Relaxed structures from a DFT study of CH3F adsorbed on Si-terminated C54-TiSi2(111)

They can include metastable forms and reference structures, such as a clean host or a free molecule. Learned potentials proposed many of the starting structures, and made any amorphous part.

A slab (CFH3Si48Ti24), relaxed in rev-vdW-DF2 with the first 30 atoms held:
77
Lattice="11.8869 0 0 -3.2621 11.4608 0 0 0 25" pbc="T T F"
Si 0.07 2.651 6
Si 6.014 2.651 6
Si 2.945 6.471 6
Si 8.889 6.471 6
Si -0.123 10.292 6
Si 5.82 10.292 6
Si 3.042 1.896 6.934
Si 8.986 1.896 6.934
Si -0.026 5.716 6.934
Si 5.917 5.716 6.934
Si 2.849 9.536 6.934
Si 8.792 9.536 6.934
Ti 5.072 0.384 7.256
Ti 11.016 0.384 7.256
Ti 2.004 4.204 7.256
Ti 7.947 4.204 7.256
Ti -1.065 8.024 7.256
Ti 4.879 8.024 7.256
Ti -0.968 3.448 8.19
Ti 4.975 3.448 8.19
Ti 1.907 7.269 8.19
Ti 7.85 7.269 8.19
Ti -1.162 11.089 8.19
Ti 4.782 11.089 8.19
Si 1.062 1.936 8.512
Si 7.005 1.936 8.512
Si 3.937 5.757 8.512
Si 9.88 5.757 8.512
Si 0.868 9.577 8.512
Si 6.812 9.577 8.512
Si 3.997 1.212 9.458
Si 9.938 1.214 9.46
Si 0.928 5.03 9.458
Si 6.873 5.031 9.458
Si -2.142 8.853 9.458
Si 3.805 8.852 9.458
Si 2.921 3.453 9.733
Si 8.864 3.454 9.738
Si -0.15 7.272 9.735
Si 5.795 7.271 9.733
Si 2.726 11.095 9.736
Si 8.665 11.097 9.733
Si -0.052 2.703 10.532
Si 5.896 2.702 10.539
Si 2.826 6.522 10.539
Si 8.768 6.523 10.541
Si -0.238 10.348 10.542
Si 5.701 10.345 10.527
Ti 1.991 1.189 11.131
Ti 7.937 1.183 11.134
Ti -1.077 5.006 11.129
Ti 4.867 5.004 11.125
Ti 1.798 8.823 11.124
Ti 7.739 8.826 11.132
Ti 4.92 0.45 11.9
Ti 10.872 0.451 11.918
Ti 1.864 4.276 11.896
Ti 7.798 4.27 11.9
Ti -1.21 8.086 11.9
Ti 4.728 8.087 11.896
Si -2.312 10.39 12.217
Si 3.808 2.754 12.263
Si 9.748 2.754 12.274
Si 0.741 6.571 12.262
Si 6.682 6.57 12.26
Si 3.6 10.389 12.265
Si 0.192 2.635 12.887
Si 6.143 2.605 12.899
Si 3.076 6.428 12.899
Si 9.018 6.426 12.901
Si 0.018 10.232 12.904
Si 5.93 10.242 12.878
F 11.119 0.414 15.19
H 8.524 9.957 15.405
H -2.128 11.258 15.596
C 8.724 10.959 15.813
H 8.529 10.984 16.893

A slab (CFH3Si48Ti24), relaxed in rev-vdW-DF2 with the first 30 atoms held:
77
Lattice="11.8869 0 0 -3.2621 11.4608 0 0 0 25" pbc="T T F"
Si 0.07 2.651 6
Si 6.014 2.651 6
Si 2.945 6.471 6
Si 8.889 6.471 6
Si -0.123 10.292 6
Si 5.82 10.292 6
Si 3.042 1.896 6.934
Si 8.986 1.896 6.934
Si -0.026 5.716 6.934
Si 5.917 5.716 6.934
Si 2.849 9.536 6.934
Si 8.792 9.536 6.934
Ti 5.072 0.384 7.256
Ti 11.016 0.384 7.256
Ti 2.004 4.204 7.256
Ti 7.947 4.204 7.256
Ti -1.065 8.024 7.256
Ti 4.879 8.024 7.256
Ti -0.968 3.448 8.19
Ti 4.975 3.448 8.19
Ti 1.907 7.269 8.19
Ti 7.85 7.269 8.19
Ti -1.162 11.089 8.19
Ti 4.782 11.089 8.19
Si 1.062 1.936 8.512
Si 7.005 1.936 8.512
Si 3.937 5.757 8.512
Si 9.88 5.757 8.512
Si 0.868 9.577 8.512
Si 6.812 9.577 8.512
Si 3.997 1.21 9.457
Si 9.941 1.211 9.458
Si 0.93 5.031 9.458
Si 6.872 5.031 9.458
Si -2.139 8.851 9.459
Si 3.804 8.852 9.458
Si 2.921 3.452 9.735
Si 8.862 3.452 9.733
Si -0.148 7.273 9.735
Si 5.795 7.273 9.735
Si 2.727 11.093 9.735
Si 8.671 11.093 9.735
Si -0.047 2.703 10.54
Si 5.892 2.704 10.54
Si 2.826 6.524 10.538
Si 8.77 6.523 10.539
Si -0.243 10.342 10.538
Si 5.702 10.342 10.539
Ti 1.994 1.184 11.128
Ti 7.934 1.183 11.126
Ti -1.076 5.004 11.126
Ti 4.866 5.006 11.126
Ti 1.799 8.825 11.129
Ti 7.742 8.824 11.128
Ti 4.924 0.449 11.898
Ti 10.87 0.449 11.898
Ti 1.859 4.268 11.9
Ti 7.798 4.268 11.899
Ti -1.213 8.089 11.9
Ti 4.732 8.092 11.901
Si 9.754 2.753 12.249
Si 3.816 2.752 12.263
Si 0.74 6.571 12.261
Si 6.682 6.571 12.261
Si -2.331 10.392 12.264
Si 3.614 10.394 12.261
Si 0.202 2.602 12.899
Si 6.155 2.592 12.902
Si 3.075 6.427 12.897
Si 9.017 6.423 12.898
Si 0.005 10.246 12.897
Si 5.947 10.254 12.899
F 7.458 1.189 15.413
H 8.752 2.766 15.408
H 9.491 1.127 15.54
C 8.656 1.767 15.86
H 8.618 1.84 16.955

A slab (CFH3Si48Ti24), relaxed in rev-vdW-DF2 with the first 30 atoms held:
77
Lattice="11.8869 0 0 -3.2621 11.4608 0 0 0 25" pbc="T T F"
Si 0.07 2.651 6
Si 6.014 2.651 6
Si 2.945 6.471 6
Si 8.889 6.471 6
Si -0.123 10.292 6
Si 5.82 10.292 6
Si 3.042 1.896 6.934
Si 8.986 1.896 6.934
Si -0.026 5.716 6.934
Si 5.917 5.716 6.934
Si 2.849 9.536 6.934
Si 8.792 9.536 6.934
Ti 5.072 0.384 7.256
Ti 11.016 0.384 7.256
Ti 2.004 4.204 7.256
Ti 7.947 4.204 7.256
Ti -1.065 8.024 7.256
Ti 4.879 8.024 7.256
Ti -0.968 3.448 8.19
Ti 4.975 3.448 8.19
Ti 1.907 7.269 8.19
Ti 7.85 7.269 8.19
Ti -1.162 11.089 8.19
Ti 4.782 11.089 8.19
Si 1.062 1.936 8.512
Si 7.005 1.936 8.512
Si 3.937 5.757 8.512
Si 9.88 5.757 8.512
Si 0.868 9.577 8.512
Si 6.812 9.577 8.512
Si 3.997 1.211 9.458
Si 9.939 1.213 9.457
Si 0.929 5.031 9.458
Si 6.873 5.031 9.458
Si -2.14 8.853 9.458
Si 3.804 8.851 9.459
Si 2.92 3.453 9.735
Si 8.864 3.453 9.736
Si -0.149 7.273 9.736
Si 5.795 7.272 9.735
Si 2.727 11.093 9.736
Si 8.668 11.095 9.731
Si -0.05 2.702 10.538
Si 5.895 2.703 10.538
Si 2.826 6.522 10.539
Si 8.769 6.524 10.54
Si -0.24 10.344 10.538
Si 5.7 10.343 10.535
Ti 1.992 1.184 11.13
Ti 7.937 1.184 11.129
Ti -1.076 5.004 11.127
Ti 4.868 5.004 11.128
Ti 1.799 8.823 11.128
Ti 7.741 8.827 11.128
Ti 4.923 0.45 11.9
Ti 10.868 0.45 11.898
Ti 1.857 4.27 11.899
Ti 7.801 4.269 11.9
Ti -1.211 8.09 11.9
Ti 4.732 8.089 11.9
Si -2.322 10.393 12.243
Si 3.807 2.752 12.262
Si 9.752 2.752 12.264
Si 0.739 6.571 12.263
Si 6.686 6.572 12.263
Si 3.609 10.391 12.262
Si 0.202 2.604 12.897
Si 6.142 2.606 12.897
Si 3.075 6.428 12.898
Si 9.025 6.419 12.899
Si 0.005 10.246 12.9
Si 5.942 10.251 12.892
H 8.238 8.837 14.991
F -2.829 10.66 15.401
C 8.475 9.469 15.86
H 7.56 9.72 16.413
H 9.196 8.96 16.516

A slab (CFH3Si48Ti24), relaxed in rev-vdW-DF2 with the first 30 atoms held:
77
Lattice="11.8869 0 0 -3.2621 11.4608 0 0 0 25" pbc="T T F"
Si 0.07 2.651 6
Si 6.014 2.651 6
Si 2.945 6.471 6
Si 8.889 6.471 6
Si -0.123 10.292 6
Si 5.82 10.292 6
Si 3.042 1.896 6.934
Si 8.986 1.896 6.934
Si -0.026 5.716 6.934
Si 5.917 5.716 6.934
Si 2.849 9.536 6.934
Si 8.792 9.536 6.934
Ti 5.072 0.384 7.256
Ti 11.016 0.384 7.256
Ti 2.004 4.204 7.256
Ti 7.947 4.204 7.256
Ti -1.065 8.024 7.256
Ti 4.879 8.024 7.256
Ti -0.968 3.448 8.19
Ti 4.975 3.448 8.19
Ti 1.907 7.269 8.19
Ti 7.85 7.269 8.19
Ti -1.162 11.089 8.19
Ti 4.782 11.089 8.19
Si 1.062 1.936 8.512
Si 7.005 1.936 8.512
Si 3.937 5.757 8.512
Si 9.88 5.757 8.512
Si 0.868 9.577 8.512
Si 6.812 9.577 8.512
Si 3.998 1.211 9.458
Si 9.941 1.211 9.458
Si 0.929 5.031 9.459
Si 6.872 5.032 9.458
Si -2.139 8.851 9.458
Si 3.804 8.851 9.457
Si 2.92 3.453 9.735
Si 8.863 3.453 9.735
Si -0.148 7.273 9.735
Si 5.795 7.272 9.734
Si 2.727 11.093 9.735
Si 8.669 11.093 9.733
Si -0.049 2.703 10.539
Si 5.894 2.703 10.538
Si 2.826 6.522 10.537
Si 8.77 6.522 10.539
Si -0.241 10.344 10.539
Si 5.698 10.345 10.54
Ti 1.993 1.184 11.126
Ti 7.935 1.185 11.126
Ti -1.076 5.004 11.128
Ti 4.867 5.005 11.129
Ti 1.8 8.825 11.128
Ti 7.741 8.824 11.126
Ti 4.927 0.448 11.9
Ti 10.867 0.447 11.899
Ti 1.856 4.268 11.9
Ti 7.8 4.271 11.901
Ti -1.211 8.09 11.898
Ti 4.73 8.089 11.897
Si -2.327 10.393 12.25
Si 3.808 2.75 12.261
Si 9.75 2.751 12.261
Si 0.738 6.571 12.264
Si 6.683 6.574 12.261
Si 3.622 10.393 12.263
Si 0.199 2.603 12.899
Si 6.144 2.606 12.897
Si 3.073 6.426 12.896
Si 9.016 6.432 12.899
Si 0.008 10.243 12.899
Si 5.961 10.233 12.902
F 7.237 8.806 15.414
H 9.274 8.76 15.461
H 8.514 10.394 15.482
C 8.445 9.364 15.859
H 8.448 9.352 16.957

A slab (CFH3Si48Ti24), relaxed in rev-vdW-DF2 with the first 30 atoms held:
77
Lattice="11.8869 0 0 -3.2621 11.4608 0 0 0 25" pbc="T T F"
Si 0.07 2.651 6
Si 6.014 2.651 6
Si 2.945 6.471 6
Si 8.889 6.471 6
Si -0.123 10.292 6
Si 5.82 10.292 6
Si 3.042 1.896 6.934
Si 8.986 1.896 6.934
Si -0.026 5.716 6.934
Si 5.917 5.716 6.934
Si 2.849 9.536 6.934
Si 8.792 9.536 6.934
Ti 5.072 0.384 7.256
Ti 11.016 0.384 7.256
Ti 2.004 4.204 7.256
Ti 7.947 4.204 7.256
Ti -1.065 8.024 7.256
Ti 4.879 8.024 7.256
Ti -0.968 3.448 8.19
Ti 4.975 3.448 8.19
Ti 1.907 7.269 8.19
Ti 7.85 7.269 8.19
Ti -1.162 11.089 8.19
Ti 4.782 11.089 8.19
Si 1.062 1.936 8.512
Si 7.005 1.936 8.512
Si 3.937 5.757 8.512
Si 9.88 5.757 8.512
Si 0.868 9.577 8.512
Si 6.812 9.577 8.512
Si 3.997 1.212 9.459
Si 9.94 1.211 9.459
Si 0.929 5.032 9.458
Si 6.873 5.031 9.457
Si -2.139 8.851 9.458
Si 3.803 8.853 9.459
Si 2.919 3.453 9.733
Si 8.864 3.452 9.735
Si -0.148 7.273 9.733
Si 5.794 7.273 9.735
Si 2.726 11.095 9.738
Si 8.67 11.094 9.736
Si -0.048 2.702 10.539
Si 5.895 2.705 10.536
Si 2.825 6.524 10.539
Si 8.769 6.522 10.539
Si -0.243 10.345 10.531
Si 5.701 10.344 10.539
Ti 1.993 1.184 11.127
Ti 7.935 1.186 11.131
Ti -1.077 5.003 11.126
Ti 4.867 5.006 11.125
Ti 1.798 8.825 11.13
Ti 7.742 8.824 11.127
Ti 10.869 0.45 11.9
Ti 4.924 0.45 11.909
Ti 1.856 4.27 11.898
Ti 7.802 4.272 11.898
Ti -1.214 8.086 11.898
Ti 4.731 8.089 11.9
Si 3.812 2.757 12.252
Si 9.75 2.752 12.262
Si 0.739 6.57 12.259
Si 6.682 6.572 12.261
Si -2.333 10.391 12.263
Si 3.617 10.391 12.255
Si 0.199 2.609 12.899
Si 6.143 2.614 12.895
Si 3.075 6.426 12.898
Si 9.017 6.427 12.899
Si 0.003 10.23 12.884
Si 5.95 10.247 12.899
H 2.474 0.979 15.238
F 4.496 0.803 15.439
H 3.377 2.505 15.554
C 3.298 1.437 15.803
H 3.15 1.301 16.883
